Relaxed surfaces of Nb7N6Pt2 (R3m)

Miller indices refer to the conventional cell with roughly a = 2.9 Å, c = 72.0 Å. A slab's termination, or an adsorbate's site, needn't be the most stable one. Unless it was free, the lattice is the bulk crystal's, which may come from another functional.

A (0001) slab (6 N, 7 Nb and 2 Pt atoms), relaxed in r2SCAN:
15
Lattice="2.9393 0 0 -1.4696 2.5455 0 0 0 36.3561" pbc="T T F"
Pt 0 0 7.44
Nb 0 1.697 9.532
N 0 0 10.993
Nb 0 1.697 12.419
N 0 0 13.861
Nb 0 1.697 15.302
N 0 0 16.743
Nb 0 1.697 18.183
N 0 0 19.623
Nb 0 1.697 21.064
N 0 0 22.505
Nb 0 1.697 23.947
N 0 0 25.373
Nb 0 1.697 26.834
Pt 0 0 28.926

A (0001) slab with F added as an adsorbate (1 F, 42 N, 49 Nb and 14 Pt atoms), relaxed in r2SCAN with the first 56 atoms held:
106
Lattice="-1.4696 7.6365 0 -7.3482 2.5455 0 0 0 36.3561" pbc="T T F"
Pt 0 0 6.19
Pt -4.409 2.545 6.19
Pt -1.47 2.545 6.19
Pt -5.879 5.091 6.19
Pt -2.939 5.091 6.19
Pt -7.348 7.636 6.19
Pt -4.409 7.636 6.19
Nb -2.939 1.697 8.282
Nb -7.348 4.242 8.282
Nb -4.409 4.242 8.282
Nb -1.47 4.242 8.282
Nb -5.879 6.788 8.282
Nb -2.939 6.788 8.282
Nb -7.348 9.333 8.282
N 0 0 9.743
N -4.409 2.545 9.743
N -1.47 2.545 9.743
N -5.879 5.091 9.743
N -2.939 5.091 9.743
N -7.348 7.636 9.743
N -4.409 7.636 9.743
Nb -2.939 1.697 11.169
Nb -7.348 4.242 11.169
Nb -4.409 4.242 11.169
Nb -1.47 4.242 11.169
Nb -5.879 6.788 11.169
Nb -2.939 6.788 11.169
Nb -7.348 9.333 11.169
N 0 0 12.611
N -4.409 2.545 12.611
N -1.47 2.545 12.611
N -5.879 5.091 12.611
N -2.939 5.091 12.611
N -7.348 7.636 12.611
N -4.409 7.636 12.611
Nb -2.939 1.697 14.052
Nb -7.348 4.242 14.052
Nb -4.409 4.242 14.052
Nb -1.47 4.242 14.052
Nb -5.879 6.788 14.052
Nb -2.939 6.788 14.052
Nb -7.348 9.333 14.052
N 0 0 15.493
N -4.409 2.545 15.493
N -1.47 2.545 15.493
N -5.879 5.091 15.493
N -2.939 5.091 15.493
N -7.348 7.636 15.493
N -4.409 7.636 15.493
Nb -2.939 1.697 16.933
Nb -7.348 4.242 16.933
Nb -4.409 4.242 16.933
Nb -1.47 4.242 16.933
Nb -5.879 6.788 16.933
Nb -2.939 6.788 16.933
Nb -7.348 9.333 16.933
N 0 0 18.373
N -4.409 2.545 18.373
N -1.47 2.545 18.373
N -5.878 5.091 18.373
N -2.939 5.091 18.373
N -7.348 7.636 18.373
N -4.409 7.636 18.373
Nb -2.939 1.697 19.813
Nb -7.348 4.242 19.813
Nb -4.409 4.242 19.814
Nb -1.47 4.242 19.813
Nb -5.878 6.788 19.814
Nb -2.939 6.788 19.814
Nb -7.348 9.333 19.814
N -4.41 2.545 21.256
N -1.47 2.545 21.253
N -5.878 5.091 21.256
N -2.94 5.091 21.256
N -7.348 7.637 21.256
N -4.409 7.635 21.256
N -1.469 7.635 21.256
Nb -2.94 1.696 22.694
Nb -7.348 4.242 22.694
Nb -4.409 4.242 22.698
Nb -1.47 4.243 22.694
Nb -5.879 6.788 22.699
Nb -2.939 6.788 22.699
Nb -7.348 9.333 22.7
N -0.001 0.001 24.126
N -4.408 2.545 24.126
N -1.47 2.545 24.119
N -5.878 5.09 24.125
N -2.939 5.092 24.124
N -7.349 7.635 24.126
N -4.41 7.636 24.125
Nb -2.924 1.704 25.575
Nb -4.411 4.24 25.588
Nb -1.471 4.226 25.575
Nb -7.361 4.251 25.575
Nb -5.881 6.79 25.588
Nb -2.937 6.788 25.589
Nb -7.348 9.334 25.59
Pt -0.001 0.006 27.667
Pt -4.399 2.54 27.667
Pt -1.463 2.546 27.66
Pt -5.87 5.079 27.669
Pt -2.935 5.099 27.669
Pt -7.357 7.636 27.668
Pt -4.422 7.638 27.669
F -1.447 2.547 29.684

A (0001) slab with F added as an adsorbate (1 F, 42 N, 49 Nb and 14 Pt atoms), relaxed in r2SCAN with the first 56 atoms held:
106
Lattice="-1.4696 7.6365 0 -7.3482 2.5455 0 0 0 36.3561" pbc="T T F"
Pt 0 0 6.19
Pt -4.409 2.545 6.19
Pt -1.47 2.545 6.19
Pt -5.879 5.091 6.19
Pt -2.939 5.091 6.19
Pt -7.348 7.636 6.19
Pt -4.409 7.636 6.19
Nb -2.939 1.697 8.282
Nb -7.348 4.242 8.282
Nb -4.409 4.242 8.282
Nb -1.47 4.242 8.282
Nb -5.879 6.788 8.282
Nb -2.939 6.788 8.282
Nb -7.348 9.333 8.282
N 0 0 9.743
N -4.409 2.545 9.743
N -1.47 2.545 9.743
N -5.879 5.091 9.743
N -2.939 5.091 9.743
N -7.348 7.636 9.743
N -4.409 7.636 9.743
Nb -2.939 1.697 11.169
Nb -7.348 4.242 11.169
Nb -4.409 4.242 11.169
Nb -1.47 4.242 11.169
Nb -5.879 6.788 11.169
Nb -2.939 6.788 11.169
Nb -7.348 9.333 11.169
N 0 0 12.611
N -4.409 2.545 12.611
N -1.47 2.545 12.611
N -5.879 5.091 12.611
N -2.939 5.091 12.611
N -7.348 7.636 12.611
N -4.409 7.636 12.611
Nb -2.939 1.697 14.052
Nb -7.348 4.242 14.052
Nb -4.409 4.242 14.052
Nb -1.47 4.242 14.052
Nb -5.879 6.788 14.052
Nb -2.939 6.788 14.052
Nb -7.348 9.333 14.052
N 0 0 15.493
N -4.409 2.545 15.493
N -1.47 2.545 15.493
N -5.879 5.091 15.493
N -2.939 5.091 15.493
N -7.348 7.636 15.493
N -4.409 7.636 15.493
Nb -2.939 1.697 16.933
Nb -7.348 4.242 16.933
Nb -4.409 4.242 16.933
Nb -1.47 4.242 16.933
Nb -5.879 6.788 16.933
Nb -2.939 6.788 16.933
Nb -7.348 9.333 16.933
N 0 0 18.374
N -4.409 2.545 18.373
N -1.469 2.545 18.373
N -5.879 5.091 18.373
N -2.939 5.091 18.373
N -7.348 7.636 18.373
N -4.409 7.636 18.373
Nb -2.939 1.697 19.813
Nb -7.348 4.242 19.814
Nb -4.409 4.243 19.814
Nb -1.469 4.243 19.814
Nb -5.879 6.788 19.814
Nb -2.939 6.788 19.814
Nb -7.348 9.333 19.814
N 0 0 21.257
N -4.41 2.546 21.254
N -1.469 2.545 21.254
N -5.879 5.091 21.256
N -2.939 5.091 21.256
N -7.348 7.636 21.256
N -4.409 7.635 21.255
Nb -2.94 1.696 22.69
Nb -7.348 4.241 22.698
Nb -4.409 4.243 22.696
Nb -1.469 4.243 22.696
Nb -5.879 6.787 22.698
Nb -2.938 6.788 22.699
Nb -7.349 9.333 22.7
N -7.347 2.546 24.13
N -4.411 2.546 24.121
N -1.469 2.544 24.12
N -5.878 5.091 24.126
N -2.938 5.092 24.124
N -7.349 7.635 24.127
N -4.41 7.634 24.121
Nb -2.94 1.692 25.558
Nb -4.413 4.236 25.581
Nb -1.468 4.238 25.578
Nb -7.363 4.251 25.591
Nb -5.88 6.787 25.589
Nb -2.933 6.785 25.588
Nb -7.335 9.346 25.593
Pt -1.538 2.539 27.655
Pt -7.33 2.557 27.676
Pt -4.334 2.556 27.656
Pt -5.887 5.084 27.675
Pt -2.929 5.113 27.656
Pt -7.356 7.632 27.671
Pt -4.422 7.618 27.657
F -2.962 2.758 29.478

A (0001) slab with F added as an adsorbate (1 F, 42 N, 49 Nb and 14 Pt atoms), relaxed in r2SCAN with the first 56 atoms held:
106
Lattice="-1.4696 7.6365 0 -7.3482 2.5455 0 0 0 36.3561" pbc="T T F"
Pt 0 0 6.19
Pt -4.409 2.545 6.19
Pt -1.47 2.545 6.19
Pt -5.879 5.091 6.19
Pt -2.939 5.091 6.19
Pt -7.348 7.636 6.19
Pt -4.409 7.636 6.19
Nb -2.939 1.697 8.282
Nb -7.348 4.242 8.282
Nb -4.409 4.242 8.282
Nb -1.47 4.242 8.282
Nb -5.879 6.788 8.282
Nb -2.939 6.788 8.282
Nb -7.348 9.333 8.282
N 0 0 9.743
N -4.409 2.545 9.743
N -1.47 2.545 9.743
N -5.879 5.091 9.743
N -2.939 5.091 9.743
N -7.348 7.636 9.743
N -4.409 7.636 9.743
Nb -2.939 1.697 11.169
Nb -7.348 4.242 11.169
Nb -4.409 4.242 11.169
Nb -1.47 4.242 11.169
Nb -5.879 6.788 11.169
Nb -2.939 6.788 11.169
Nb -7.348 9.333 11.169
N 0 0 12.611
N -4.409 2.545 12.611
N -1.47 2.545 12.611
N -5.879 5.091 12.611
N -2.939 5.091 12.611
N -7.348 7.636 12.611
N -4.409 7.636 12.611
Nb -2.939 1.697 14.052
Nb -7.348 4.242 14.052
Nb -4.409 4.242 14.052
Nb -1.47 4.242 14.052
Nb -5.879 6.788 14.052
Nb -2.939 6.788 14.052
Nb -7.348 9.333 14.052
N 0 0 15.493
N -4.409 2.545 15.493
N -1.47 2.545 15.493
N -5.879 5.091 15.493
N -2.939 5.091 15.493
N -7.348 7.636 15.493
N -4.409 7.636 15.493
Nb -2.939 1.697 16.933
Nb -7.348 4.242 16.933
Nb -4.409 4.242 16.933
Nb -1.47 4.242 16.933
Nb -5.879 6.788 16.933
Nb -2.939 6.788 16.933
Nb -7.348 9.333 16.933
N 0 0 18.373
N -4.409 2.546 18.373
N -1.47 2.546 18.373
N -5.878 5.091 18.373
N -2.939 5.091 18.373
N -7.348 7.636 18.374
N -4.409 7.636 18.373
Nb -2.939 1.697 19.814
Nb -7.348 4.243 19.814
Nb -4.409 4.242 19.814
Nb -1.47 4.242 19.815
Nb -5.879 6.788 19.815
Nb -2.939 6.788 19.814
Nb -7.348 9.333 19.815
N 0.001 -0.001 21.255
N -4.409 2.546 21.256
N -1.47 2.546 21.255
N -5.878 5.091 21.256
N -2.939 5.09 21.256
N -7.348 7.636 21.258
N -4.41 7.636 21.255
Nb -2.94 1.698 22.694
Nb -7.347 4.243 22.694
Nb -4.409 4.242 22.699
Nb -1.469 4.243 22.7
Nb -5.879 6.789 22.7
Nb -2.94 6.787 22.694
Nb -7.348 9.332 22.7
N -4.409 2.547 24.126
N -1.468 2.547 24.122
N -5.878 5.09 24.126
N -2.94 5.09 24.126
N -7.348 7.636 24.131
N -4.411 7.637 24.122
N -1.469 7.635 24.122
Nb -2.941 1.698 25.571
Nb -7.347 4.244 25.571
Nb -4.409 4.242 25.592
Nb -1.466 4.23 25.595
Nb -5.869 6.797 25.595
Nb -2.939 6.786 25.571
Nb -7.361 9.337 25.595
Pt -0.037 0.015 27.653
Pt -4.406 2.546 27.67
Pt -1.465 2.506 27.653
Pt -5.88 5.089 27.67
Pt -2.941 5.093 27.67
Pt -7.348 7.636 27.68
Pt -4.377 7.661 27.653
F -1.47 0.848 29.432
